Relaxed structures: amorphous Si75Mg25 oxynitride with 46% N

A learned potential made each cell by melting and quenching, and DFT then relaxed it at 0 K.

A cell of the glass, with its volume free (Mg10N26O31Si30), relaxed in r2SCAN+rVV10:
97
Lattice="10.405 0 0 0 10.405 0 0 0 10.405" pbc="T T T"
O 1.099 4.328 0.055
N 5.63 0.468 0.309
Si 2.41 10.162 0.568
O 8.35 10.4 0.645
O 6.679 3.041 0.661
Si 6.109 7.797 0.97
O 2.803 7.058 1.241
Mg 0.648 7.628 1.161
Mg 4.452 1.866 1.292
O 3.889 3.82 1.306
Si 6.814 0.12 1.407
N 9.506 3.009 1.375
Mg 5.728 4.665 1.42
O 1.099 9.621 1.376
Si 0.36 4.349 1.575
O 3.395 0.256 1.717
Si 7.803 2.8 1.909
N 10.361 5.888 1.956
N 5.502 6.54 1.999
N 6.643 8.97 2.092
Si 3.869 6.632 2.488
N 7.142 1.344 2.596
N 1.346 3.303 2.585
O 7.371 4.225 2.623
Si 3.051 3.699 2.729
Si 10.276 2.345 2.893
N 10.064 8.356 3.017
Si 0.6 9.766 3.024
N 10.089 0.74 3.177
O 3.975 2.494 3.365
N 3.181 5.335 3.406
Si 10.023 6.712 3.399
O 3.728 7.968 3.433
Mg 8.406 10.025 3.383
Mg 3.658 9.982 3.458
Mg 6.868 7.523 3.652
O 8.477 6.18 3.895
N 9.213 3.162 4.001
O 1.838 9.977 4.031
Si 8.134 4.539 4.224
Mg 5.605 2.586 4.491
O 0.751 6.27 4.501
Si 2.252 5.78 4.833
O 7.813 8.819 4.788
O 6.676 4.22 4.93
O 5.583 7.112 5.081
Si 4.183 7.924 5.07
N 4.214 9.554 5.359
Mg 1.905 0.734 5.599
Si 9.54 2.971 5.673
O 2.222 4.454 5.732
O 3.037 6.94 5.687
N 9.099 4.626 5.97
N 4.542 1.813 6.063
N 0.628 2.348 6.13
Mg 5.888 5.522 6.078
O 6.597 0.093 6.294
Si 7.79 9.386 6.269
Si 4.955 0.201 6.398
O 8.331 2.051 6.374
O 9.324 9.978 6.519
Si 1.562 3.517 6.883
O 0.149 7.028 7.09
N 4.71 4.471 7.227
Si 9.732 5.529 7.193
Si 4.351 2.849 7.385
N 1.642 10.166 7.357
O 7.446 8.407 7.524
Si 0.028 10.239 7.709
O 2.732 2.852 7.812
Si 8.278 1.893 7.966
N 0.66 4.58 7.981
O 5.826 6.606 8.011
N 4.491 10.286 8.076
Si 4.725 5.454 8.54
N 8.709 6.275 8.453
Si 7.266 7.177 8.58
Si 10.005 7.452 8.58
Si 2.811 10.172 8.556
O 7.366 0.526 8.659
N 9.718 1.162 8.691
N 5.385 2.35 8.729
N 8.061 3.294 8.825
N 9.798 9.083 8.968
Si 5.601 0.696 9.11
N 3.191 6.033 9.175
Si 1.545 5.388 9.257
Si 6.528 3.402 9.456
Si 8.794 10.336 9.544
Mg 10.015 3.082 9.632
O 0.707 6.798 9.658
O 2.435 0.909 9.794
O 5.716 4.836 9.75
N 2.593 8.925 9.762
Si 3.367 7.493 10.136
O 7.268 7.569 10.178
O 4.896 7.935 10.277

A cell of the glass, with its volume free (Mg10N28O32Si32), relaxed in r2SCAN+rVV10:
102
Lattice="10.5684 0 0 0 10.5684 0 0 0 10.5684" pbc="T T T"
N 6.036 7.738 0.021
Si 1.143 3.251 0.074
N 7.481 3.619 0.34
O 2.538 4.054 0.274
Si 4.527 6.877 0.268
Mg 7.894 10.452 0.521
N 10.224 3.864 0.734
Si 7.587 7.321 0.782
N 1.022 1.774 1
Si 1.818 8.224 1.036
O 3.505 7.968 1.112
O 8.406 8.688 1.062
Si 9.866 1.956 1.161
N 4.852 5.457 1.177
N 3.603 0.475 1.475
Si 3.536 4.379 1.512
N 0.887 6.991 1.638
N 6.416 1.227 1.817
Si 7.262 2.828 1.849
O 9.586 0.357 1.996
Si 1.942 0.631 1.978
O 4.291 3.013 1.952
N 1.464 9.582 1.959
Si 4.701 1.508 2.142
Mg 10.066 8.762 2.246
N 7.283 6.499 2.304
N 8.796 2.495 2.447
Si 5.98 5.402 2.47
O 6.532 3.899 2.807
N 2.737 4.921 2.876
Si 1.501 6.176 2.951
Mg 3.618 9.049 3.064
O 5.638 9.415 3.148
Si 6.454 0.181 3.323
Mg 9.72 4.141 3.297
Si 9.344 1.116 3.526
O 1.966 1.238 3.541
O 0.387 5.468 3.845
O 5.183 5.8 3.83
O 9.126 7.899 3.794
O 5.137 1.232 3.935
Si 7.983 6.756 3.92
N 2.662 7.103 4.011
N 7.854 0.492 4.199
Si 3.607 5.674 4.172
O 10.275 2.411 4.26
O 10.415 10.539 4.366
O 8.49 5.285 4.475
Si 1.413 0.432 4.892
N 2.408 9.646 4.976
O 7.008 7.245 5.176
Mg 9.805 8.893 5.343
Si 2.174 8.003 5.409
Si 5.133 1.603 5.601
Mg 10.238 5.891 5.607
O 5.576 3.182 5.662
O 3.619 4.987 5.665
O 0.637 7.592 5.772
Si 7.949 0.661 5.949
Si 10.245 2.502 5.921
N 8.645 2.147 6.292
N 3.737 1.266 6.413
N 0.918 1.368 6.411
N 6.283 0.647 6.487
N 10.477 4.072 6.505
Si 4.824 4.353 6.538
O 3.346 7.732 6.521
Mg 8.159 4.139 6.623
N 8.689 9.898 6.648
Si 7.077 6.717 6.724
Mg 3.422 9.775 6.796
O 6.091 5.346 6.894
N 8.641 6.231 7.168
O 1.665 9.211 7.697
O 4.163 3.572 7.846
N 6.788 7.987 7.809
Si 3.802 1.975 7.91
Si 8.157 9.115 7.982
Si 6.324 0.773 8.211
Si 1.039 1.427 8.151
Si 10.515 4.214 8.165
Mg 2.813 7.636 8.384
O 7.092 2.144 8.51
O 2.589 1.197 8.747
O 0.205 5.79 8.678
Si 9.337 6.674 8.693
N 9.583 8.397 8.726
Si 0.518 9.249 8.811
O 4.382 9.168 8.816
O 4.904 1.202 8.923
N 0.894 2.995 8.91
N 8.942 3.97 8.885
O 0.188 0.28 8.963
Si 5.903 8.612 9.107
N 7.034 10.048 9.118
O 3.803 6.504 9.487
Si 8.085 2.705 9.583
O 1.506 8.573 9.997
Mg 3.635 10.55 10.049
N 8.564 6.31 10.274
O 8.898 1.486 10.385
Si 8.88 4.662 10.534

A cell of the glass, with its volume free (Mg11N28O33Si32), relaxed in r2SCAN+rVV10:
104
Lattice="10.7446 0 0 0 10.7446 0 0 0 10.7446" pbc="T T T"
O 0.91 2.842 0.195
Si 8.246 8.308 0.223
N 8.798 9.968 0.293
N 7.017 1.569 0.549
Si 2.433 5.931 0.615
Mg 3.045 3.003 0.659
Si 10.644 4.142 0.664
Si 10.305 10.248 0.919
N 0.899 5.405 1.034
O 2.637 9.825 0.977
N 5.155 3.156 1.536
O 6.329 5.69 1.631
O 7.663 7.99 1.722
N 9.725 3.328 1.827
O 3.22 5.868 2.083
O 3.127 1.694 2.168
Mg 8.033 2.255 2.152
O 1.024 7.704 2.416
O 5.111 10.717 2.375
Mg 2.082 0.076 2.544
Si 5.896 4.382 2.545
Si 6.627 7.036 2.526
N 10.646 10.141 2.498
Si 4.7 1.63 2.593
N 5.106 7.806 2.846
Mg 1.306 5.946 3.058
O 7.215 3.731 3.197
O 7.682 0.696 3.277
Si 9.987 3.952 3.325
O 9.748 5.592 3.289
Si 0.225 8.673 3.311
Si 3.994 6.512 3.383
Si 4.954 9.434 3.388
O 0.883 4.131 3.765
O 9.448 8.151 3.833
Mg 8.779 10.034 3.838
O 0.928 1.518 3.906
N 5.042 5.18 3.891
O 3.378 9.607 3.906
N 5.336 1.855 4.147
N 7.32 6.574 4.077
Si 8.997 6.6 4.314
Si 6.533 0.7 4.47
N 2.807 6.916 4.476
Si 1.611 2.898 4.567
N 9.431 3.016 4.649
O 3.079 3.236 4.711
N 6.129 9.725 4.713
N 0.963 9.049 4.809
Si 2.565 8.503 4.9
Si 10.362 1.622 5.039
Mg 7.472 3.099 5.024
Si 6.125 5.822 5.138
Mg 4.704 3.392 5.44
N 9.75 0.134 5.493
O 7.324 1.278 5.733
N 9.526 6.177 5.846
N 5.457 7.198 5.898
N 0.796 2.573 6.112
Si 6.401 8.659 6.102
Si 0.127 9.786 6.113
N 6.433 4.488 6.211
Mg 9.886 4.19 6.408
O 7.983 8.405 6.424
N 3.083 8.839 6.53
Si 9.192 7.391 6.952
Si 4.35 7.757 7.09
O 10.447 8.498 7.131
N 1.172 10.651 7.11
Si 1.533 1.551 7.277
Mg 7.718 1.209 7.545
N 3.23 1.086 7.628
O 5.904 2.106 7.607
O 8.655 3.268 7.637
N 5.539 8.926 7.618
Si 2.734 10.156 7.586
N 4.231 3.787 7.748
Si 6.004 3.839 7.776
O 3.475 6.771 7.984
Mg 1.668 7.708 8.168
Si 4.37 2.162 8.268
O 8.908 6.647 8.355
O 0.949 2.151 8.644
Mg 3.007 5.071 8.628
O 0.708 6.245 8.887
O 2.538 9.35 9.029
N 7.105 10.697 8.994
Si 6.127 9.339 9.173
Si 8.526 3.446 9.272
N 6.769 3.711 9.442
Si 9.961 6.199 9.549
N 9.169 1.824 9.757
O 4.518 2.126 9.937
O 7.082 8.171 9.873
Si 0.126 1.774 9.969
N 9.612 4.567 10.013
O 4.811 9.283 10.18
Si 7.943 0.606 10.284
O 3.143 4.75 10.479
O 0.474 0.319 10.634
Si 3.247 8.983 10.555
Si 5.939 2.694 10.722
O 2.804 7.385 10.656
O 9.55 7.363 10.673

A cell of the glass, with its volume free (Mg11N28O33Si32), relaxed in r2SCAN+rVV10:
104
Lattice="10.6679 0 0 0 10.6679 0 0 0 10.6679" pbc="T T T"
Si 10.478 0.445 0.022
N 7.999 8.496 0.004
O 8.966 6.018 0.133
O 10.151 2.048 0.231
O 2.457 3.408 0.155
Si 9.984 3.644 0.247
O 1.479 6.136 0.18
O 1.396 0.117 0.274
N 10.424 8.184 0.333
Mg 2.881 1.228 0.362
N 8.184 3.744 0.383
O 5.081 8.865 0.518
O 6.408 1.551 0.969
Si 3.924 7.843 1.065
O 2.336 8.356 1.062
Si 7.993 5.312 1.249
N 6.418 6.055 1.224
Si 0.977 7.351 1.157
Si 9.049 8.984 1.28
N 9.434 10.61 1.331
Mg 8.277 1.641 1.563
Si 3.184 3.623 1.632
O 10.6 4.181 1.648
O 4.682 4.32 1.944
N 3.442 2.032 2.126
Mg 5.513 2.375 2.545
Si 5.185 5.852 2.525
N 4.269 7.304 2.595
N 2.3 4.518 2.714
O 8.556 5.352 2.715
N 0.465 6.783 2.71
N 8.602 8.209 2.737
Si 0.679 5.051 2.809
O 5.922 9.874 2.933
O 0.947 1.066 3.011
Mg 6.554 8.093 3.014
Si 2.465 1.26 3.279
Mg 9.974 0.262 3.386
O 3.226 10.434 3.515
O 8.514 1.562 3.64
Si 9.847 7.599 3.709
O 6.643 3.37 3.885
Si 4.883 10.515 3.914
N 5.815 6.015 4.137
O 5.091 1.376 4.249
Mg 3.082 8.345 4.154
O 10.559 9.089 4.156
Mg 7.597 5.191 4.326
Si 2.341 3.995 4.353
N 0.763 4.653 4.516
O 2.454 2.343 4.669
Si 7.924 2.667 4.685
O 3.812 4.388 5.041
N 8.837 3.925 5.247
N 9.507 6.669 5.245
O 4.763 9.54 5.232
Si 4.624 5.846 5.344
O 3.421 6.881 5.367
Mg 5.199 2.819 5.494
Si 10.08 4.947 5.492
O 1.855 8.747 5.727
Si 0.416 9.448 5.709
O 7.035 2.22 6.06
N 0.351 0.373 6.227
Mg 1.937 1.425 6.457
Si 9.021 7.507 6.802
O 7.347 7.579 6.761
N 9.796 8.977 6.768
Si 4.799 10.074 6.798
O 10.658 4.896 7.018
N 5.197 5.809 7.02
Mg 2.873 7.755 7.004
O 6.233 0.064 7.117
N 3.543 0.416 7.21
O 8.695 0.849 7.325
Si 7.208 1.334 7.43
N 4.54 3.035 7.403
O 4.806 8.501 7.415
Si 9.965 10.569 7.532
Si 5.965 7.278 7.589
Si 4.619 4.529 8.129
Si 3.83 1.744 8.247
O 2.152 2.359 8.428
O 8.369 4.306 8.399
Si 9.818 5.059 8.391
N 9.444 6.787 8.399
N 2.926 4.98 8.699
O 2.222 7.694 8.837
N 6.961 2.074 8.975
N 10.36 10.449 9.136
Si 1.858 3.747 9.288
N 6.228 7.335 9.26
Si 7.303 3.667 9.468
N 0.174 4.202 9.504
N 5.799 4.594 9.473
Si 2.647 6.363 9.69
Mg 1.247 9.222 9.705
O 6.44 10.312 9.669
N 4.362 1.389 9.784
Si 9.172 7.42 10.006
Si 5.979 1.16 10.108
Si 6.41 8.805 10.192
Si 5.658 6.077 10.313
N 4.037 6.53 10.627
